Relaxed structures from a DFT study of SiF3 adsorbed on Ru/Si-terminated CsCl-type RuSi(110)

They can include metastable forms and reference structures, such as a clean host or a free molecule. Learned potentials proposed many of the starting structures, and made any amorphous part.

A slab (F3Ru32Si33), relaxed in rev-vdW-DF2 with the first 32 atoms held:
68
Lattice="10.1525 0 0 -3.3842 9.5719 0 0 0 22.5" pbc="T T F"
Ru 0.846 1.196 6
Si 3.384 1.196 6
Ru 5.922 1.196 6
Si 8.46 1.196 6
Si 0 3.59 6
Ru 2.538 3.59 6
Si 5.076 3.59 6
Ru 7.614 3.59 6
Ru -0.846 5.982 6
Si 1.692 5.982 6
Ru 4.23 5.982 6
Si 6.768 5.982 6
Si -1.692 8.375 6
Ru 0.846 8.375 6
Si 3.384 8.375 6
Ru 5.922 8.375 6
Si 0 0 8.072
Ru 2.538 0 8.072
Si 5.076 0 8.072
Ru 7.614 0 8.072
Ru -0.846 2.393 8.072
Si 1.692 2.393 8.072
Ru 4.23 2.393 8.072
Si 6.768 2.393 8.072
Si -1.692 4.786 8.072
Ru 0.846 4.786 8.072
Si 3.384 4.786 8.072
Ru 5.922 4.786 8.072
Ru -2.538 7.179 8.072
Si 0 7.179 8.072
Ru 2.538 7.179 8.072
Si 5.076 7.179 8.072
Ru 0.823 1.211 10.11
Ru 5.919 1.198 10.094
Ru 2.537 3.587 10.096
Ru 7.635 3.573 10.11
Ru -0.848 5.981 10.096
Ru 4.224 5.984 10.086
Ru 0.85 8.37 10.086
Ru 5.925 8.373 10.094
Si 3.388 1.197 10.183
Si 8.445 1.175 10.178
Si 0.016 3.613 10.183
Si 5.074 3.587 10.183
Si 1.695 5.987 10.187
Si 6.768 5.986 10.183
Si -1.693 8.372 10.183
Si 3.383 8.374 10.182
Ru 7.614 0 12.125
Ru 4.231 2.395 12.136
Ru 0.855 4.798 12.13
Ru 5.912 4.792 12.116
Ru -2.536 7.18 12.136
Ru 2.544 7.188 12.129
Ru -0.837 9.564 12.116
Ru -0.837 2.406 12.213
Si 0.015 0.013 12.268
Si 5.076 0.005 12.274
Si 1.691 2.366 12.253
Si 6.776 2.411 12.268
Si 3.387 4.792 12.271
Si 8.435 4.776 12.252
Si 0.005 7.184 12.271
Si 5.081 7.18 12.274
Si -0.749 2.531 14.594
F 0.121 3.784 15.127
F -0.089 1.257 15.323
F 7.979 2.704 15.323

A slab (F3Ru32Si33), relaxed in rev-vdW-DF2 with the first 32 atoms held:
68
Lattice="10.1525 0 0 -3.3842 9.5719 0 0 0 22.5" pbc="T T F"
Ru 0.846 1.196 6
Si 3.384 1.196 6
Ru 5.922 1.196 6
Si 8.46 1.196 6
Si 0 3.59 6
Ru 2.538 3.59 6
Si 5.076 3.59 6
Ru 7.614 3.59 6
Ru -0.846 5.982 6
Si 1.692 5.982 6
Ru 4.23 5.982 6
Si 6.768 5.982 6
Si -1.692 8.375 6
Ru 0.846 8.375 6
Si 3.384 8.375 6
Ru 5.922 8.375 6
Si 0 0 8.072
Ru 2.538 0 8.072
Si 5.076 0 8.072
Ru 7.614 0 8.072
Ru -0.846 2.393 8.072
Si 1.692 2.393 8.072
Ru 4.23 2.393 8.072
Si 6.768 2.393 8.072
Si -1.692 4.786 8.072
Ru 0.846 4.786 8.072
Si 3.384 4.786 8.072
Ru 5.922 4.786 8.072
Ru -2.538 7.179 8.072
Si 0 7.179 8.072
Ru 2.538 7.179 8.072
Si 5.076 7.179 8.072
Ru 0.844 1.195 10.096
Ru 5.916 1.198 10.086
Ru 2.542 3.584 10.086
Ru 7.617 3.587 10.094
Ru -0.869 5.997 10.11
Ru 4.227 5.984 10.094
Ru 0.845 8.373 10.096
Ru 5.944 8.359 10.11
Si 3.387 1.201 10.186
Si 8.46 1.2 10.183
Si -0.001 3.586 10.183
Si 5.075 3.588 10.182
Si 1.696 5.984 10.183
Si 6.753 5.961 10.179
Si -1.676 8.399 10.183
Si 3.382 8.373 10.183
Ru 2.547 0.012 12.13
Ru 7.604 0.006 12.116
Ru -0.845 2.394 12.136
Ru 4.236 2.401 12.129
Ru 0.855 4.778 12.116
Ru 5.922 4.785 12.125
Ru 2.538 7.181 12.136
Ru -2.53 7.19 12.212
Si 5.079 0.006 12.271
Si 1.697 2.397 12.271
Si 6.772 2.394 12.274
Si -1.677 4.799 12.268
Si 3.384 4.79 12.274
Si -0.002 7.152 12.254
Si 5.083 7.197 12.267
Si 6.744 9.562 12.253
Si -2.455 7.305 14.595
F -1.548 8.526 15.14
F -1.844 6.006 15.322
F 6.274 7.522 15.314

A slab (F3Ru32Si33), relaxed in rev-vdW-DF2 with the first 32 atoms held:
68
Lattice="10.1525 0 0 -3.3842 9.5719 0 0 0 22.5" pbc="T T F"
Ru 0.846 1.196 6
Si 3.384 1.196 6
Ru 5.922 1.196 6
Si 8.46 1.196 6
Si 0 3.59 6
Ru 2.538 3.59 6
Si 5.076 3.59 6
Ru 7.614 3.59 6
Ru -0.846 5.982 6
Si 1.692 5.982 6
Ru 4.23 5.982 6
Si 6.768 5.982 6
Si -1.692 8.375 6
Ru 0.846 8.375 6
Si 3.384 8.375 6
Ru 5.922 8.375 6
Si 0 0 8.072
Ru 2.538 0 8.072
Si 5.076 0 8.072
Ru 7.614 0 8.072
Ru -0.846 2.393 8.072
Si 1.692 2.393 8.072
Ru 4.23 2.393 8.072
Si 6.768 2.393 8.072
Si -1.692 4.786 8.072
Ru 0.846 4.786 8.072
Si 3.384 4.786 8.072
Ru 5.922 4.786 8.072
Ru -2.538 7.179 8.072
Si 0 7.179 8.072
Ru 2.538 7.179 8.072
Si 5.076 7.179 8.072
Ru 0.845 1.194 10.096
Ru 5.943 1.18 10.11
Ru 2.532 3.591 10.086
Ru 7.612 3.588 10.096
Ru -0.842 5.977 10.086
Ru 4.233 5.98 10.094
Ru 0.843 8.377 10.094
Ru 5.9 8.39 10.11
Si 3.381 1.195 10.183
Si 8.477 1.22 10.183
Si 0.003 3.594 10.187
Si 5.076 3.593 10.183
Si 1.691 5.981 10.182
Si 6.767 5.979 10.183
Si -1.689 8.377 10.183
Si 3.369 8.354 10.178
Ru 2.539 0.002 12.136
Ru -0.838 2.405 12.13
Ru 4.22 2.399 12.116
Ru 0.852 4.795 12.129
Ru 5.924 4.787 12.136
Ru -2.529 7.171 12.116
Ru 2.538 7.178 12.125
Ru 7.623 0.012 12.212
Si 5.083 0.018 12.268
Si 1.695 2.399 12.271
Si 6.743 2.383 12.253
Si -1.687 4.79 12.271
Si 3.389 4.787 12.274
Si -0.001 7.183 12.274
Si 5.091 7.191 12.268
Si 6.767 9.545 12.253
Si 7.705 0.132 14.595
F 8.589 1.373 15.133
F 6.281 0.323 15.319
F 4.961 8.42 15.322

A slab (F3Ru32Si33), relaxed in rev-vdW-DF2 with the first 32 atoms held:
68
Lattice="10.1525 0 0 -3.3842 9.5719 0 0 0 22.5" pbc="T T F"
Ru 0.846 1.196 6
Si 3.384 1.196 6
Ru 5.922 1.196 6
Si 8.46 1.196 6
Si 0 3.59 6
Ru 2.538 3.59 6
Si 5.076 3.59 6
Ru 7.614 3.59 6
Ru -0.846 5.982 6
Si 1.692 5.982 6
Ru 4.23 5.982 6
Si 6.768 5.982 6
Si -1.692 8.375 6
Ru 0.846 8.375 6
Si 3.384 8.375 6
Ru 5.922 8.375 6
Si 0 0 8.072
Ru 2.538 0 8.072
Si 5.076 0 8.072
Ru 7.614 0 8.072
Ru -0.846 2.393 8.072
Si 1.692 2.393 8.072
Ru 4.23 2.393 8.072
Si 6.768 2.393 8.072
Si -1.692 4.786 8.072
Ru 0.846 4.786 8.072
Si 3.384 4.786 8.072
Ru 5.922 4.786 8.072
Ru -2.538 7.179 8.072
Si 0 7.179 8.072
Ru 2.538 7.179 8.072
Si 5.076 7.179 8.072
Ru 0.846 1.194 10.096
Ru 5.944 1.18 10.11
Ru 2.532 3.591 10.086
Ru 7.612 3.588 10.096
Ru -0.842 5.978 10.086
Ru 4.233 5.98 10.094
Ru 0.843 8.377 10.094
Ru 5.9 8.39 10.11
Si 3.381 1.194 10.183
Si 8.477 1.22 10.183
Si 0.003 3.594 10.186
Si 5.076 3.593 10.183
Si 1.691 5.981 10.182
Si 6.767 5.979 10.183
Si -1.689 8.377 10.183
Si 3.369 8.354 10.179
Ru 2.538 0.002 12.136
Ru -0.838 2.404 12.129
Ru 4.22 2.399 12.116
Ru 0.851 4.794 12.129
Ru 5.923 4.787 12.136
Ru -2.529 7.171 12.116
Ru 2.537 7.177 12.125
Ru 7.622 0.01 12.213
Si 5.082 0.018 12.267
Si 1.695 2.398 12.271
Si 6.744 2.382 12.254
Si -1.688 4.79 12.271
Si 3.388 4.787 12.274
Si -0.001 7.183 12.274
Si 5.091 7.191 12.267
Si 6.766 9.545 12.254
Si 7.693 0.113 14.596
F 8.581 1.344 15.149
F 6.265 0.305 15.314
F 4.938 8.391 15.317

A slab (F3Ru32Si33), relaxed in rev-vdW-DF2 with the first 32 atoms held:
68
Lattice="10.1525 0 0 -3.3842 9.5719 0 0 0 22.5" pbc="T T F"
Ru 0.846 1.196 6
Si 3.384 1.196 6
Ru 5.922 1.196 6
Si 8.46 1.196 6
Si 0 3.59 6
Ru 2.538 3.59 6
Si 5.076 3.59 6
Ru 7.614 3.59 6
Ru -0.846 5.982 6
Si 1.692 5.982 6
Ru 4.23 5.982 6
Si 6.768 5.982 6
Si -1.692 8.375 6
Ru 0.846 8.375 6
Si 3.384 8.375 6
Ru 5.922 8.375 6
Si 0 0 8.072
Ru 2.538 0 8.072
Si 5.076 0 8.072
Ru 7.614 0 8.072
Ru -0.846 2.393 8.072
Si 1.692 2.393 8.072
Ru 4.23 2.393 8.072
Si 6.768 2.393 8.072
Si -1.692 4.786 8.072
Ru 0.846 4.786 8.072
Si 3.384 4.786 8.072
Ru 5.922 4.786 8.072
Ru -2.538 7.179 8.072
Si 0 7.179 8.072
Ru 2.538 7.179 8.072
Si 5.076 7.179 8.072
Ru 0.849 1.194 10.094
Ru 5.926 1.191 10.086
Ru 2.516 3.604 10.11
Ru 7.611 3.591 10.094
Ru -0.825 5.966 10.11
Ru 4.23 5.98 10.096
Ru 0.844 8.374 10.096
Ru 5.916 8.377 10.086
Si 3.383 1.193 10.183
Si 8.459 1.195 10.182
Si -0.015 3.568 10.178
Si 5.08 3.591 10.183
Si 1.709 6.006 10.183
Si 6.766 5.981 10.183
Si -1.692 8.379 10.183
Si 3.387 8.38 10.186
Ru 2.54 0.001 12.136
Ru 7.62 0.008 12.129
Ru 4.239 2.385 12.116
Ru 9.306 2.392 12.125
Ru 5.923 4.788 12.136
Ru 2.546 7.191 12.13
Ru 7.605 7.185 12.116
Ru 0.854 4.797 12.212
Si 0.004 0.001 12.274
Si 5.081 0.004 12.271
Si 1.707 2.405 12.268
Si 6.768 2.397 12.274
Si -1.685 4.804 12.268
Si 3.382 4.759 12.254
Si -0.025 7.168 12.253
Si 5.079 7.185 12.271
Si 0.932 4.91 14.595
F 1.819 6.146 15.139
F 1.567 3.621 15.32
F -0.493 5.102 15.317

A slab (F3Ru32Si33), relaxed in rev-vdW-DF2 with the first 32 atoms held:
68
Lattice="10.1525 0 0 -3.3842 9.5719 0 0 0 22.5" pbc="T T F"
Ru 0.846 1.196 6
Si 3.384 1.196 6
Ru 5.922 1.196 6
Si 8.46 1.196 6
Si 0 3.59 6
Ru 2.538 3.59 6
Si 5.076 3.59 6
Ru 7.614 3.59 6
Ru -0.846 5.982 6
Si 1.692 5.982 6
Ru 4.23 5.982 6
Si 6.768 5.982 6
Si -1.692 8.375 6
Ru 0.846 8.375 6
Si 3.384 8.375 6
Ru 5.922 8.375 6
Si 0 0 8.072
Ru 2.538 0 8.072
Si 5.076 0 8.072
Ru 7.614 0 8.072
Ru -0.846 2.393 8.072
Si 1.692 2.393 8.072
Ru 4.23 2.393 8.072
Si 6.768 2.393 8.072
Si -1.692 4.786 8.072
Ru 0.846 4.786 8.072
Si 3.384 4.786 8.072
Ru 5.922 4.786 8.072
Ru -2.538 7.179 8.072
Si 0 7.179 8.072
Ru 2.538 7.179 8.072
Si 5.076 7.179 8.072
Ru 0.85 1.191 10.086
Ru 5.925 1.194 10.094
Ru 2.535 3.591 10.094
Ru 7.592 3.604 10.11
Ru -0.847 5.98 10.096
Ru 4.251 5.966 10.11
Ru 0.84 8.377 10.086
Ru 5.92 8.374 10.096
Si 3.383 1.195 10.182
Si 8.459 1.193 10.183
Si 0.003 3.591 10.183
Si 5.061 3.568 10.178
Si 1.689 5.981 10.183
Si 6.785 6.006 10.183
Si -1.689 8.38 10.187
Si 3.384 8.379 10.183
Ru 2.544 0.009 12.129
Ru 7.616 0.001 12.136
Ru -0.837 2.385 12.116
Ru 4.23 2.392 12.125
Ru 0.846 4.788 12.136
Ru -2.53 7.191 12.13
Ru 2.528 7.185 12.116
Ru 5.93 4.797 12.212
Si 0.005 0.005 12.271
Si 5.081 0.001 12.274
Si 1.691 2.397 12.274
Si 6.783 2.406 12.268
Si 3.391 4.804 12.268
Si 8.459 4.759 12.254
Si 0.002 7.185 12.271
Si 5.051 7.169 12.253
Si 6.005 4.915 14.595
F 6.892 6.15 15.139
F 6.638 3.626 15.322
F 4.579 5.109 15.315
